Relaxed structures from a DFT study of these cases:
- isopropoxodimethylaluminium adsorbed on bare Mo(110)
- the reaction AlMe2(OiPr) → AlMe(OiPr)* + Me* (AlMe2(OiPr) = isopropoxodimethylaluminium) on bare Mo(110)
- the reaction AlMe2(OiPr) → C5H12AlO* + H* (by C-H scission; AlMe2(OiPr) = isopropoxodimethylaluminium) on bare Mo(110)
- the reaction AlMe2(OiPr) → AlMe2* + OiPr* (AlMe2(OiPr) = isopropoxodimethylaluminium) on bare Mo(110)

They can include metastable forms and reference structures, such as a clean host or a free molecule. Learned potentials proposed many of the starting structures, and made any amorphous part.

A slab (AlC5H13Mo64O), relaxed in r2SCAN+rVV10 with the first 32 atoms held:
84
Lattice="10.8912 0 0 -3.6304 10.2683 0 0 0 27.5" pbc="T T F"
Mo 0.908 1.284 6
Mo 3.63 1.284 6
Mo 6.353 1.284 6
Mo 9.076 1.284 6
Mo 0 3.851 6
Mo 2.723 3.851 6
Mo 5.446 3.851 6
Mo 8.168 3.851 6
Mo -0.908 6.418 6
Mo 1.815 6.418 6
Mo 4.538 6.418 6
Mo 7.261 6.418 6
Mo -1.815 8.985 6
Mo 0.908 8.985 6
Mo 3.63 8.985 6
Mo 6.353 8.985 6
Mo 0 0 8.223
Mo 2.723 0 8.223
Mo 5.446 0 8.223
Mo 8.168 0 8.223
Mo -0.908 2.567 8.223
Mo 1.815 2.567 8.223
Mo 4.538 2.567 8.223
Mo 7.261 2.567 8.223
Mo -1.815 5.134 8.223
Mo 0.908 5.134 8.223
Mo 3.63 5.134 8.223
Mo 6.353 5.134 8.223
Mo -2.723 7.701 8.223
Mo 0 7.701 8.223
Mo 2.723 7.701 8.223
Mo 5.446 7.701 8.223
Mo 0.923 1.293 10.43
Mo 3.629 1.284 10.448
Mo 5.445 3.847 10.446
Mo 4.538 6.413 10.443
Mo 6.367 1.272 10.458
Mo 9.083 1.284 10.451
Mo -0.002 3.848 10.457
Mo 8.169 3.848 10.45
Mo 2.725 3.858 10.456
Mo -0.909 6.417 10.453
Mo 1.814 6.42 10.458
Mo 7.245 6.431 10.462
Mo -1.814 8.982 10.457
Mo 0.905 8.988 10.456
Mo 3.65 8.975 10.466
Mo 6.334 8.994 10.462
Mo 0.03 0.034 12.563
Mo 2.718 0.002 12.598
Mo -0.902 2.583 12.593
Mo 1.813 2.553 12.582
Mo 4.534 2.563 12.584
Mo 7.258 2.589 12.562
Mo -1.812 5.132 12.589
Mo 0.899 5.135 12.597
Mo 3.614 5.112 12.573
Mo 6.352 5.109 12.564
Mo -2.701 7.704 12.58
Mo -0.006 7.694 12.59
Mo 2.715 7.679 12.559
Mo 1.788 10.266 12.566
Mo 8.185 0.017 12.725
Mo 5.426 7.663 12.716
H 7.096 0.604 14.505
O 5.679 7.649 14.796
Al 6.028 9.441 14.922
H 5.303 5.674 15.127
C 7.842 0.086 15.168
C 5.507 6.569 15.741
H 3.613 9.618 15.71
H 8.145 0.891 15.846
H 7.626 6.199 15.831
H 3.412 7.006 15.997
H 0.224 0.713 16.349
H -2.711 9.363 16.347
C 7.24 9.917 16.391
C 6.789 6.358 16.516
C 4.303 6.852 16.612
H 7.01 7.218 17.149
H 6.695 5.474 17.15
H 4.472 7.744 17.223
H 4.117 6.011 17.282
H 6.773 9.721 17.364

A slab (AlC5H13Mo64O), relaxed in r2SCAN+rVV10 with the first 32 atoms held:
84
Lattice="10.8912 0 0 -3.6304 10.2683 0 0 0 27.5" pbc="T T F"
Mo 0.908 1.284 6
Mo 3.63 1.284 6
Mo 6.353 1.284 6
Mo 9.076 1.284 6
Mo 0 3.851 6
Mo 2.723 3.851 6
Mo 5.446 3.851 6
Mo 8.168 3.851 6
Mo -0.908 6.418 6
Mo 1.815 6.418 6
Mo 4.538 6.418 6
Mo 7.261 6.418 6
Mo -1.815 8.985 6
Mo 0.908 8.985 6
Mo 3.63 8.985 6
Mo 6.353 8.985 6
Mo 0 0 8.223
Mo 2.723 0 8.223
Mo 5.446 0 8.223
Mo 8.168 0 8.223
Mo -0.908 2.567 8.223
Mo 1.815 2.567 8.223
Mo 4.538 2.567 8.223
Mo 7.261 2.567 8.223
Mo -1.815 5.134 8.223
Mo 0.908 5.134 8.223
Mo 3.63 5.134 8.223
Mo 6.353 5.134 8.223
Mo -2.723 7.701 8.223
Mo 0 7.701 8.223
Mo 2.723 7.701 8.223
Mo 5.446 7.701 8.223
Mo 0.908 1.292 10.445
Mo 9.084 1.286 10.446
Mo 1.808 6.417 10.442
Mo 4.531 6.408 10.44
Mo 0.913 8.982 10.438
Mo 3.634 8.978 10.442
Mo 3.64 1.283 10.457
Mo 6.359 1.282 10.452
Mo 2.721 3.849 10.46
Mo 5.454 3.843 10.463
Mo -0.003 3.853 10.451
Mo 8.165 3.854 10.453
Mo -0.92 6.422 10.452
Mo 7.252 6.423 10.473
Mo -1.823 8.984 10.469
Mo 6.358 8.989 10.469
Mo 2.775 0.022 12.55
Mo 3.604 5.1 12.55
Mo 9.987 2.549 12.585
Mo 1.808 2.572 12.579
Mo 4.543 2.574 12.594
Mo 7.274 2.555 12.588
Mo 0.886 5.143 12.589
Mo 6.384 5.107 12.596
Mo -1.815 5.156 12.588
Mo -2.664 7.739 12.638
Mo 0.031 7.697 12.581
Mo 2.694 7.71 12.581
Mo 5.368 7.655 12.646
Mo 1.843 10.262 12.588
Mo 4.56 10.251 12.612
Mo 10.878 0.018 12.651
H 5.376 6.172 14.436
O -3.159 9.215 14.526
H -1.188 9.742 14.791
Al 5.885 9.092 14.87
C 5.709 7.045 15.049
C -2.078 9.576 15.439
H 0.924 1.366 15.507
H 6.678 6.774 15.48
H -1.554 7.506 15.727
H 4.943 7.04 15.833
C 1.251 0.58 16.194
C -1.777 8.392 16.328
C 5.242 9.887 16.543
H 9.001 0.702 16.575
H 4.169 9.687 16.623
H 2.16 0.923 16.691
H 0.48 0.423 16.948
H -2.629 8.177 16.979
H -0.911 8.609 16.957
H 5.72 9.457 17.43

A slab (AlC5H13Mo64O), relaxed in r2SCAN+rVV10 with the first 32 atoms held:
84
Lattice="10.8912 0 0 -3.6304 10.2683 0 0 0 27.5" pbc="T T F"
Mo 0.908 1.284 6
Mo 3.63 1.284 6
Mo 6.353 1.284 6
Mo 9.076 1.284 6
Mo 0 3.851 6
Mo 2.723 3.851 6
Mo 5.446 3.851 6
Mo 8.168 3.851 6
Mo -0.908 6.418 6
Mo 1.815 6.418 6
Mo 4.538 6.418 6
Mo 7.261 6.418 6
Mo -1.815 8.985 6
Mo 0.908 8.985 6
Mo 3.63 8.985 6
Mo 6.353 8.985 6
Mo 0 0 8.223
Mo 2.723 0 8.223
Mo 5.446 0 8.223
Mo 8.168 0 8.223
Mo -0.908 2.567 8.223
Mo 1.815 2.567 8.223
Mo 4.538 2.567 8.223
Mo 7.261 2.567 8.223
Mo -1.815 5.134 8.223
Mo 0.908 5.134 8.223
Mo 3.63 5.134 8.223
Mo 6.353 5.134 8.223
Mo -2.723 7.701 8.223
Mo 0 7.701 8.223
Mo 2.723 7.701 8.223
Mo 5.446 7.701 8.223
Mo 0.903 1.282 10.448
Mo 6.342 1.292 10.447
Mo 9.073 1.284 10.446
Mo 8.17 3.849 10.446
Mo -0.909 6.419 10.449
Mo 4.536 6.422 10.45
Mo 0.911 8.981 10.447
Mo 3.629 8.988 10.449
Mo 3.621 1.29 10.459
Mo 0.008 3.849 10.457
Mo 2.74 3.84 10.472
Mo 5.434 3.861 10.457
Mo 1.822 6.409 10.461
Mo 7.263 6.414 10.458
Mo -1.81 8.984 10.457
Mo 6.355 8.983 10.462
Mo 7.289 2.572 12.568
Mo 9.95 2.571 12.569
Mo -1.811 5.145 12.595
Mo 0.887 5.154 12.562
Mo 6.38 5.153 12.565
Mo -2.712 7.696 12.599
Mo -0.007 7.701 12.599
Mo 2.713 7.731 12.575
Mo 5.454 7.714 12.576
Mo -0.917 10.236 12.565
Mo 1.83 10.243 12.581
Mo 4.545 10.265 12.582
Mo 7.252 10.256 12.575
Mo 1.766 2.536 12.665
Mo 4.584 2.524 12.666
Mo 3.645 5.182 12.678
H 0.786 2.146 14.636
H 3.826 6.191 14.699
O 4.635 2.438 14.837
Al 3.185 3.505 14.805
H 5.601 0.633 14.936
C 1.483 2.645 15.357
C 3.61 5.348 15.398
H 7.161 2.441 15.536
C 5.261 1.43 15.634
H 0.868 3.416 15.828
H 4.509 5.3 16.021
H 2.764 5.711 15.99
H 3.45 0.348 16.065
H 1.687 1.847 16.076
C 6.486 2.025 16.293
C 4.281 0.808 16.603
H 7.032 1.263 16.853
H 6.198 2.83 16.974
H 4.78 0.033 17.188
H 3.89 1.56 17.295

A slab (AlC5H13Mo64O), relaxed in r2SCAN+rVV10 with the first 32 atoms held:
84
Lattice="10.8912 0 0 -3.6304 10.2683 0 0 0 27.5" pbc="T T F"
Mo 0.908 1.284 6
Mo 3.63 1.284 6
Mo 6.353 1.284 6
Mo 9.076 1.284 6
Mo 0 3.851 6
Mo 2.723 3.851 6
Mo 5.446 3.851 6
Mo 8.168 3.851 6
Mo -0.908 6.418 6
Mo 1.815 6.418 6
Mo 4.538 6.418 6
Mo 7.261 6.418 6
Mo -1.815 8.985 6
Mo 0.908 8.985 6
Mo 3.63 8.985 6
Mo 6.353 8.985 6
Mo 0 0 8.223
Mo 2.723 0 8.223
Mo 5.446 0 8.223
Mo 8.168 0 8.223
Mo -0.908 2.567 8.223
Mo 1.815 2.567 8.223
Mo 4.538 2.567 8.223
Mo 7.261 2.567 8.223
Mo -1.815 5.134 8.223
Mo 0.908 5.134 8.223
Mo 3.63 5.134 8.223
Mo 6.353 5.134 8.223
Mo -2.723 7.701 8.223
Mo 0 7.701 8.223
Mo 2.723 7.701 8.223
Mo 5.446 7.701 8.223
Mo 6.35 1.29 10.446
Mo -0.012 3.843 10.432
Mo 2.719 3.849 10.447
Mo 8.165 3.851 10.449
Mo 3.629 8.99 10.442
Mo 0.909 1.285 10.458
Mo 3.633 1.282 10.451
Mo 9.073 1.276 10.456
Mo 5.428 3.864 10.464
Mo -0.91 6.421 10.453
Mo 1.835 6.406 10.464
Mo 4.523 6.425 10.467
Mo 7.264 6.413 10.454
Mo -1.814 8.985 10.457
Mo 0.919 8.974 10.461
Mo 6.357 8.981 10.457
Mo 0.011 0.003 12.596
Mo 5.435 0.019 12.563
Mo 8.178 0.014 12.567
Mo 4.537 2.546 12.586
Mo -0.905 2.582 12.584
Mo 1.801 2.558 12.577
Mo 7.279 2.561 12.571
Mo -1.81 5.14 12.586
Mo 0.874 5.106 12.566
Mo 6.38 5.135 12.592
Mo -2.714 7.709 12.595
Mo -0.016 7.699 12.584
Mo 5.467 7.73 12.556
Mo -0.918 10.262 12.593
Mo 3.641 5.107 12.717
Mo 2.727 7.739 12.708
H 3.011 8.887 14.629
O 3.713 5.159 14.844
Al 2.144 6.097 14.896
H 4.898 2.67 14.986
H 6.41 4.647 14.951
C 2.69 8.016 15.241
H 3.328 2.744 15.84
C 5.903 5.073 15.839
H 5.951 6.161 15.791
H 1.832 8.384 15.811
C 4.369 3.07 15.871
C 4.473 4.58 15.909
H 3.539 7.863 15.919
H 0.773 4.338 16.197
C 0.977 5.404 16.317
H 0.015 5.922 16.325
H 4.858 2.62 16.738
H 6.482 4.729 16.7
H 4.018 4.939 16.842
H 1.442 5.553 17.299

A slab (AlC5H13Mo64O), relaxed in r2SCAN+rVV10 with the first 32 atoms held:
84
Lattice="10.8912 0 0 -3.6304 10.2683 0 0 0 27.5" pbc="T T F"
Mo 0.908 1.284 6
Mo 3.63 1.284 6
Mo 6.353 1.284 6
Mo 9.076 1.284 6
Mo 0 3.851 6
Mo 2.723 3.851 6
Mo 5.446 3.851 6
Mo 8.168 3.851 6
Mo -0.908 6.418 6
Mo 1.815 6.418 6
Mo 4.538 6.418 6
Mo 7.261 6.418 6
Mo -1.815 8.985 6
Mo 0.908 8.985 6
Mo 3.63 8.985 6
Mo 6.353 8.985 6
Mo 0 0 8.223
Mo 2.723 0 8.223
Mo 5.446 0 8.223
Mo 8.168 0 8.223
Mo -0.908 2.567 8.223
Mo 1.815 2.567 8.223
Mo 4.538 2.567 8.223
Mo 7.261 2.567 8.223
Mo -1.815 5.134 8.223
Mo 0.908 5.134 8.223
Mo 3.63 5.134 8.223
Mo 6.353 5.134 8.223
Mo -2.723 7.701 8.223
Mo 0 7.701 8.223
Mo 2.723 7.701 8.223
Mo 5.446 7.701 8.223
Mo 0.908 1.281 10.448
Mo 3.63 1.284 10.446
Mo 5.447 3.849 10.442
Mo 2.705 3.85 10.444
Mo 4.533 6.432 10.445
Mo 7.263 6.417 10.446
Mo -1.814 8.985 10.442
Mo 3.635 8.985 10.449
Mo 6.359 8.987 10.446
Mo 6.349 1.291 10.462
Mo 9.076 1.282 10.459
Mo -0.003 3.853 10.454
Mo 8.162 3.854 10.46
Mo -0.891 6.406 10.476
Mo 1.824 6.41 10.46
Mo 0.918 8.972 10.473
Mo 2.712 0.007 12.583
Mo 5.433 0.035 12.571
Mo 8.177 0.006 12.568
Mo 9.973 2.542 12.566
Mo 1.822 2.567 12.569
Mo 4.529 2.584 12.592
Mo 7.252 2.565 12.588
Mo 3.64 5.148 12.561
Mo 6.337 5.133 12.578
Mo 9.047 5.129 12.603
Mo -0.027 7.721 12.553
Mo 5.451 7.701 12.586
Mo 8.147 7.713 12.575
Mo -3.615 10.258 12.588
Mo 0.904 5.098 12.731
Mo 2.767 7.705 12.725
H 2.53 8.992 14.557
H 9.095 4.531 14.824
O 0.801 5.449 14.83
Al 2.53 6.059 14.937
C 2.374 8.083 15.181
H 0.006 2.859 15.265
H -1.638 6.225 15.439
H 1.383 8.209 15.629
C -1.445 5.175 15.66
C 0.021 4.915 15.921
H 3.141 8.21 15.953
C 0.323 3.447 16.136
H 1.391 3.282 16.282
H 3.645 4.204 16.359
H 8.831 4.876 16.512
C 3.468 5.275 16.476
H 4.447 5.751 16.588
H 0.328 5.48 16.811
H -0.214 3.073 17.01
H 2.921 5.425 17.414

A slab (AlC5H13Mo64O), relaxed in r2SCAN+rVV10 with the first 32 atoms held:
84
Lattice="10.8912 0 0 -3.6304 10.2683 0 0 0 27.5" pbc="T T F"
Mo 0.908 1.284 6
Mo 3.63 1.284 6
Mo 6.353 1.284 6
Mo 9.076 1.284 6
Mo 0 3.851 6
Mo 2.723 3.851 6
Mo 5.446 3.851 6
Mo 8.168 3.851 6
Mo -0.908 6.418 6
Mo 1.815 6.418 6
Mo 4.538 6.418 6
Mo 7.261 6.418 6
Mo -1.815 8.985 6
Mo 0.908 8.985 6
Mo 3.63 8.985 6
Mo 6.353 8.985 6
Mo 0 0 8.223
Mo 2.723 0 8.223
Mo 5.446 0 8.223
Mo 8.168 0 8.223
Mo -0.908 2.567 8.223
Mo 1.815 2.567 8.223
Mo 4.538 2.567 8.223
Mo 7.261 2.567 8.223
Mo -1.815 5.134 8.223
Mo 0.908 5.134 8.223
Mo 3.63 5.134 8.223
Mo 6.353 5.134 8.223
Mo -2.723 7.701 8.223
Mo 0 7.701 8.223
Mo 2.723 7.701 8.223
Mo 5.446 7.701 8.223
Mo 6.365 1.275 10.448
Mo 8.18 3.866 10.422
Mo -0.907 6.419 10.448
Mo -1.819 8.988 10.449
Mo 0.892 8.97 10.418
Mo 0.909 1.283 10.463
Mo 3.626 1.29 10.451
Mo 9.082 1.284 10.456
Mo 0.002 3.849 10.459
Mo 2.73 3.831 10.454
Mo 5.436 3.85 10.456
Mo 1.825 6.412 10.464
Mo 4.539 6.417 10.461
Mo 7.259 6.424 10.452
Mo 3.639 8.974 10.467
Mo 6.347 9.001 10.462
Mo 7.279 2.606 12.538
Mo 1.775 10.228 12.525
Mo 2.722 0 12.594
Mo -0.892 2.569 12.595
Mo 1.825 2.578 12.585
Mo 0.896 5.143 12.586
Mo 3.663 5.145 12.625
Mo 6.41 5.093 12.589
Mo 9.074 5.127 12.577
Mo 5.443 7.645 12.614
Mo 0.008 7.698 12.568
Mo 2.692 7.717 12.627
Mo 8.149 7.692 12.595
Mo -3.614 10.26 12.579
Mo 4.552 2.581 12.665
Mo 8.188 0.014 12.752
C 3.935 6.849 14.339
Al 6.575 1.062 14.69
H 3.869 5.81 14.744
H 4.908 7.231 14.738
H 5.411 9.757 14.774
H 4.394 2.669 14.932
H 3.155 7.414 14.893
C 8.216 0.02 15.29
H 8.716 0.773 15.906
H 4.127 9.534 15.938
H 3.295 0.748 16.024
C 4.631 2.434 16.022
O 5.782 1.637 16.101
H 5.702 4.293 16.207
H 2.517 2.286 16.45
C 3.427 1.69 16.562
C 4.876 3.769 16.696
H 3.982 4.396 16.661
H 3.577 1.467 17.621
H 5.145 3.604 17.742

A slab (AlC5H13Mo64O), relaxed in r2SCAN+rVV10 with the first 32 atoms held:
84
Lattice="10.8912 0 0 -3.6304 10.2683 0 0 0 27.5" pbc="T T F"
Mo 0.908 1.284 6
Mo 3.63 1.284 6
Mo 6.353 1.284 6
Mo 9.076 1.284 6
Mo 0 3.851 6
Mo 2.723 3.851 6
Mo 5.446 3.851 6
Mo 8.168 3.851 6
Mo -0.908 6.418 6
Mo 1.815 6.418 6
Mo 4.538 6.418 6
Mo 7.261 6.418 6
Mo -1.815 8.985 6
Mo 0.908 8.985 6
Mo 3.63 8.985 6
Mo 6.353 8.985 6
Mo 0 0 8.223
Mo 2.723 0 8.223
Mo 5.446 0 8.223
Mo 8.168 0 8.223
Mo -0.908 2.567 8.223
Mo 1.815 2.567 8.223
Mo 4.538 2.567 8.223
Mo 7.261 2.567 8.223
Mo -1.815 5.134 8.223
Mo 0.908 5.134 8.223
Mo 3.63 5.134 8.223
Mo 6.353 5.134 8.223
Mo -2.723 7.701 8.223
Mo 0 7.701 8.223
Mo 2.723 7.701 8.223
Mo 5.446 7.701 8.223
Mo 9.069 1.278 10.447
Mo 2.717 3.847 10.443
Mo 8.173 3.843 10.444
Mo -0.909 6.429 10.433
Mo 1.833 6.436 10.416
Mo -1.809 8.978 10.446
Mo 0.904 8.99 10.444
Mo 6.356 8.991 10.447
Mo 0.906 1.291 10.471
Mo 3.621 1.297 10.467
Mo 6.349 1.285 10.452
Mo -0.002 3.829 10.453
Mo 5.435 3.858 10.467
Mo 4.545 6.414 10.462
Mo 7.258 6.415 10.466
Mo 3.64 8.997 10.459
Mo 0.983 5.211 12.519
Mo 7.249 10.212 12.547
Mo 5.441 0.007 12.597
Mo 4.518 2.564 12.586
Mo 7.275 2.568 12.581
Mo 9.959 2.589 12.647
Mo -1.809 5.116 12.626
Mo 6.39 5.105 12.629
Mo 3.64 5.155 12.647
Mo -2.697 7.671 12.581
Mo -0.027 7.704 12.61
Mo 2.66 7.745 12.56
Mo 5.4 7.677 12.629
Mo 4.527 10.246 12.588
Mo -0.903 10.253 12.583
Mo 1.803 2.539 12.69
C 5.165 5.978 14.354
O 0.319 2.476 14.512
H 5.206 7.035 14.725
H 0.276 0.443 14.829
Al -0.062 4.293 14.753
H 4.197 5.585 14.754
H 5.945 5.448 14.936
C 0.276 1.362 15.456
H 2.42 1.318 15.627
H 9.022 1.464 15.608
C 1.542 1.359 16.278
C 9.893 1.397 16.266
C -0.202 4.828 16.633
H -0.034 5.906 16.699
H 9.81 0.478 16.847
H 1.557 0.486 16.933
H 1.602 2.258 16.895
H 9.889 2.243 16.955
H -1.201 4.63 17.031
H 0.524 4.338 17.288

A slab (AlC5H13Mo64O), relaxed in r2SCAN+rVV10 with the first 32 atoms held:
84
Lattice="10.8912 0 0 -3.6304 10.2683 0 0 0 27.5" pbc="T T F"
Mo 0.908 1.284 6
Mo 3.63 1.284 6
Mo 6.353 1.284 6
Mo 9.076 1.284 6
Mo 0 3.851 6
Mo 2.723 3.851 6
Mo 5.446 3.851 6
Mo 8.168 3.851 6
Mo -0.908 6.418 6
Mo 1.815 6.418 6
Mo 4.538 6.418 6
Mo 7.261 6.418 6
Mo -1.815 8.985 6
Mo 0.908 8.985 6
Mo 3.63 8.985 6
Mo 6.353 8.985 6
Mo 0 0 8.223
Mo 2.723 0 8.223
Mo 5.446 0 8.223
Mo 8.168 0 8.223
Mo -0.908 2.567 8.223
Mo 1.815 2.567 8.223
Mo 4.538 2.567 8.223
Mo 7.261 2.567 8.223
Mo -1.815 5.134 8.223
Mo 0.908 5.134 8.223
Mo 3.63 5.134 8.223
Mo 6.353 5.134 8.223
Mo -2.723 7.701 8.223
Mo 0 7.701 8.223
Mo 2.723 7.701 8.223
Mo 5.446 7.701 8.223
Mo 0.907 1.289 10.448
Mo 5.449 3.831 10.447
Mo 0 3.851 10.448
Mo -0.905 6.419 10.447
Mo 4.544 6.392 10.442
Mo -1.815 9.003 10.448
Mo 0.903 8.988 10.438
Mo 3.617 8.988 10.444
Mo 3.636 1.282 10.461
Mo 6.355 1.284 10.453
Mo 9.086 1.274 10.455
Mo 2.722 3.842 10.455
Mo 8.162 3.85 10.464
Mo 1.817 6.421 10.45
Mo 7.257 6.416 10.465
Mo 6.363 8.986 10.457
Mo 2.744 0.005 12.565
Mo -0.897 2.547 12.588
Mo 1.841 2.59 12.568
Mo 4.563 2.597 12.597
Mo 7.275 2.573 12.596
Mo -1.75 5.088 12.596
Mo 0.891 5.145 12.59
Mo 3.647 5.114 12.589
Mo -2.684 7.631 12.584
Mo -0.004 7.691 12.588
Mo 2.685 7.725 12.595
Mo 5.404 7.708 12.639
Mo 4.541 10.237 12.613
Mo 1.838 10.262 12.585
Mo -0.009 0.028 12.695
Mo 6.388 5.138 12.652
H 3.958 6.783 13.684
C 6.664 6.907 14.238
H 7.699 7.167 14.613
O -3.347 9.777 14.742
H 6.338 6.126 14.948
Al 5.963 8.893 14.918
H 2.187 0.226 14.97
C -2.291 10.201 15.626
H 0.577 1.941 15.711
H -1.492 8.214 15.88
C 0.893 1.152 16.4
C -1.844 9.046 16.495
H 4.275 8.37 16.747
C 5.141 9.033 16.683
H 4.782 10.051 16.862
H 1.711 1.534 17.012
H 0.054 0.901 17.052
H -2.663 8.701 17.131
H -1.021 9.363 17.138
H 5.82 8.774 17.5

A slab (AlC5H13Mo64O), relaxed in r2SCAN+rVV10 with the first 32 atoms held:
84
Lattice="10.8912 0 0 -3.6304 10.2683 0 0 0 27.5" pbc="T T F"
Mo 0.908 1.284 6
Mo 3.63 1.284 6
Mo 6.353 1.284 6
Mo 9.076 1.284 6
Mo 0 3.851 6
Mo 2.723 3.851 6
Mo 5.446 3.851 6
Mo 8.168 3.851 6
Mo -0.908 6.418 6
Mo 1.815 6.418 6
Mo 4.538 6.418 6
Mo 7.261 6.418 6
Mo -1.815 8.985 6
Mo 0.908 8.985 6
Mo 3.63 8.985 6
Mo 6.353 8.985 6
Mo 0 0 8.223
Mo 2.723 0 8.223
Mo 5.446 0 8.223
Mo 8.168 0 8.223
Mo -0.908 2.567 8.223
Mo 1.815 2.567 8.223
Mo 4.538 2.567 8.223
Mo 7.261 2.567 8.223
Mo -1.815 5.134 8.223
Mo 0.908 5.134 8.223
Mo 3.63 5.134 8.223
Mo 6.353 5.134 8.223
Mo -2.723 7.701 8.223
Mo 0 7.701 8.223
Mo 2.723 7.701 8.223
Mo 5.446 7.701 8.223
Mo 0.908 1.287 10.444
Mo 3.632 1.279 10.447
Mo 2.717 3.829 10.414
Mo 8.144 3.852 10.444
Mo 4.518 6.428 10.446
Mo 6.369 8.998 10.42
Mo 6.35 1.286 10.46
Mo 9.071 1.286 10.458
Mo 5.446 3.85 10.451
Mo -0.01 3.859 10.467
Mo -0.906 6.418 10.474
Mo 1.806 6.419 10.475
Mo 7.263 6.411 10.456
Mo -1.807 8.984 10.452
Mo 0.929 8.98 10.457
Mo 3.63 8.99 10.454
Mo 3.587 5.09 12.54
Mo 5.479 7.741 12.538
Mo 0.001 0.001 12.575
Mo 5.439 0.014 12.569
Mo 8.163 0.026 12.586
Mo 1.807 2.575 12.571
Mo 4.533 2.575 12.597
Mo 7.262 2.59 12.585
Mo 9.985 2.556 12.577
Mo 0.955 5.07 12.632
Mo 6.376 5.153 12.643
Mo 9.025 5.16 12.634
Mo -0.043 7.7 12.619
Mo 8.089 7.755 12.61
Mo -0.9 10.235 12.588
Mo 2.754 7.72 12.783
O -0.366 6 14.024
Al 4.344 6.498 14.713
H 1.953 8.373 14.713
C 2.816 7.856 15.2
C -0.398 5.967 15.489
H -0.259 3.814 15.566
H 8.973 4.446 15.616
H -2.288 6.988 15.621
H -0.879 8.072 15.608
H 3.373 8.646 15.707
H 0.641 6.111 15.799
C -0.891 4.617 15.953
C -1.257 7.113 15.973
H 2.349 7.214 15.953
H 5.943 5.372 16.387
C 5.06 6.009 16.476
H -0.876 4.574 17.044
H 5.339 6.899 17.049
H 4.313 5.459 17.057
H -1.271 7.138 17.064

A slab (AlC5H13Mo64O), relaxed in r2SCAN+rVV10 with the first 32 atoms held:
84
Lattice="10.8912 0 0 -3.6304 10.2683 0 0 0 27.5" pbc="T T F"
Mo 0.908 1.284 6
Mo 3.63 1.284 6
Mo 6.353 1.284 6
Mo 9.076 1.284 6
Mo 0 3.851 6
Mo 2.723 3.851 6
Mo 5.446 3.851 6
Mo 8.168 3.851 6
Mo -0.908 6.418 6
Mo 1.815 6.418 6
Mo 4.538 6.418 6
Mo 7.261 6.418 6
Mo -1.815 8.985 6
Mo 0.908 8.985 6
Mo 3.63 8.985 6
Mo 6.353 8.985 6
Mo 0 0 8.223
Mo 2.723 0 8.223
Mo 5.446 0 8.223
Mo 8.168 0 8.223
Mo -0.908 2.567 8.223
Mo 1.815 2.567 8.223
Mo 4.538 2.567 8.223
Mo 7.261 2.567 8.223
Mo -1.815 5.134 8.223
Mo 0.908 5.134 8.223
Mo 3.63 5.134 8.223
Mo 6.353 5.134 8.223
Mo -2.723 7.701 8.223
Mo 0 7.701 8.223
Mo 2.723 7.701 8.223
Mo 5.446 7.701 8.223
Mo 0.908 1.293 10.449
Mo 9.082 1.29 10.45
Mo -0.919 6.42 10.449
Mo 1.808 6.417 10.439
Mo 4.536 6.397 10.438
Mo 0.912 8.984 10.437
Mo 3.628 8.981 10.438
Mo 3.64 1.284 10.458
Mo 6.361 1.281 10.455
Mo 2.715 3.848 10.462
Mo 5.455 3.836 10.458
Mo -0.003 3.854 10.452
Mo 8.158 3.856 10.459
Mo 7.253 6.422 10.466
Mo -1.821 8.983 10.468
Mo 6.36 9 10.462
Mo 3.59 5.103 12.54
Mo 2.773 0.031 12.55
Mo 10.865 0.013 12.646
Mo 9.984 2.549 12.594
Mo 1.804 2.563 12.583
Mo 4.555 2.581 12.595
Mo 7.268 2.567 12.598
Mo 0.888 5.142 12.59
Mo -1.819 5.154 12.586
Mo 5.378 7.603 12.615
Mo -2.652 7.746 12.636
Mo 0.029 7.696 12.577
Mo 2.691 7.717 12.578
Mo 1.843 10.261 12.59
Mo 4.552 10.253 12.632
Mo 6.392 5.153 12.66
O -3.185 9.109 14.523
H 6.08 5.421 14.634
C 5.838 6.542 14.629
Al 5.856 9.074 14.787
H -1.25 9.727 14.843
H 4.916 6.516 15.22
H 6.648 6.887 15.292
C -2.131 9.478 15.472
H 0.79 1.237 15.611
H -1.511 7.425 15.665
C 1.109 0.428 16.274
C -1.778 8.27 16.307
C 5.252 9.147 16.646
H 4.249 8.713 16.703
H 1.974 0.777 16.84
H -2.618 7.982 16.944
H -0.923 8.498 16.945
H 0.306 0.201 16.977
H 5.171 10.178 16.998
H 5.89 8.601 17.346
